Relaxed point defects in Ca2HfO4 (Pbca)

Each is one defect in a periodic cell, named by the atoms that it adds and removes. Nearby atoms may have rearranged, and its site needn't be the most stable one. Unless it was free, the lattice is the bulk crystal's, which may come from another functional.

One O vacancy (Ca32Hf16O63), relaxed in r2SCAN:
111
Lattice="0 -11.5313 0 0 0 -11.8417 11.2782 17.297 0" pbc="T T T"
Hf 5.642 -0.023 -11.839
Hf 2.817 2.877 -11.815
O 1.11 -4.034 -11.45
O 1.702 -1.143 -11.467
O 6.768 1.713 -11.455
O 6.76 7.494 -11.5
O 7.357 10.38 -11.456
O 1.106 -9.79 -11.445
O 1.705 -6.916 -11.431
O 7.324 4.615 -11.442
Ca 2.812 -5.396 -10.004
Ca 5.563 -2.637 -10.013
Ca 2.888 0.277 -10.004
Ca 5.581 3.105 -10.011
Ca 8.494 6.081 -10.006
Ca 11.208 8.966 -10.008
Ca 8.511 11.847 -10.01
Ca 11.223 14.734 -10.009
O 3.308 -3.075 -9.858
O 5.116 -0.254 -9.853
O 8.994 2.649 -9.86
O 10.736 5.523 -9.858
O 8.985 8.406 -9.858
O 10.735 11.297 -9.855
O 3.359 2.587 -9.843
O 0.537 -8.884 -7.912
O 2.263 -5.991 -7.907
O 0.528 -3.119 -7.905
O 2.275 -0.249 -7.904
O 6.193 2.612 -7.905
O 7.943 5.54 -7.892
O 6.178 8.428 -7.893
O 7.937 11.29 -7.905
Ca 0.056 -11.212 -7.758
Ca 2.768 3.213 -7.767
Ca 8.403 3.209 -7.755
Ca 8.399 8.965 -7.752
Ca 0.041 -5.442 -7.748
Ca 2.753 -2.568 -7.738
Ca 5.711 0.285 -7.749
Ca 5.729 6.09 -7.717
O 3.937 -4.03 -6.307
O 4.524 -1.145 -6.308
O 3.928 1.74 -6.321
O 4.533 4.621 -6.312
O 10.174 4.626 -6.309
O 9.572 7.511 -6.309
O 10.171 10.388 -6.308
O 9.568 13.272 -6.316
Hf 0.008 -8.646 -5.923
Hf 2.818 -5.764 -5.924
Hf 5.641 -2.877 -5.909
Hf 2.816 0.005 -5.921
Hf 5.641 2.874 -5.927
Hf 8.47 5.769 -5.908
Hf 8.461 11.533 -5.913
Hf 11.276 14.417 -5.913
O 1.715 -7.501 -5.527
O 1.114 -4.613 -5.516
O 1.707 -1.735 -5.514
O 1.109 1.147 -5.526
O 6.752 1.144 -5.513
O 7.346 4.034 -5.525
O 6.752 6.912 -5.52
O 7.348 9.801 -5.512
Ca 2.88 -3.204 -4.089
Ca 5.569 -0.311 -4.088
Ca 2.886 2.574 -4.089
Ca 8.51 2.567 -4.087
Ca 5.57 5.438 -4.105
Ca 8.539 8.342 -4.091
Ca 11.222 11.215 -4.089
Ca 11.229 16.981 -4.085
O 3.351 -5.536 -3.928
O 5.095 -2.634 -3.925
O 3.351 0.25 -3.931
O 5.109 3.112 -3.932
O 9.009 6.012 -3.924
O 10.76 8.891 -3.93
O 9.005 11.777 -3.928
O 10.73 14.657 -3.928
O 0.541 -5.533 -1.988
O 2.272 -2.64 -1.998
O 6.171 0.229 -1.991
O 0.541 0.251 -1.99
O 2.314 3.123 -1.974
O 7.903 3.128 -1.988
O 6.167 6.011 -2.004
O 7.933 8.899 -2.001
Ca 0.079 -8.96 -1.832
Ca 2.753 -6.082 -1.825
Ca 0.055 -3.204 -1.836
Ca 2.757 -0.308 -1.833
Ca 5.686 2.545 -1.827
Ca 8.412 5.448 -1.84
Ca 5.716 8.347 -1.839
Ca 8.393 11.217 -1.836
O 3.93 -4.628 -0.378
O 4.527 -1.745 -0.405
O 3.942 1.147 -0.393
O 9.571 6.912 -0.409
O 10.175 9.792 -0.401
O 9.575 12.683 -0.409
O 10.157 15.567 -0.413
O 4.546 4.031 -0.332
Hf 2.814 -2.881 -0.016
Hf 8.46 2.88 -0.007
Hf 5.657 5.755 -0.045
Hf 11.274 5.769 -0.002
Hf 8.464 8.646 -0.01
Hf 11.272 11.527 -0.003
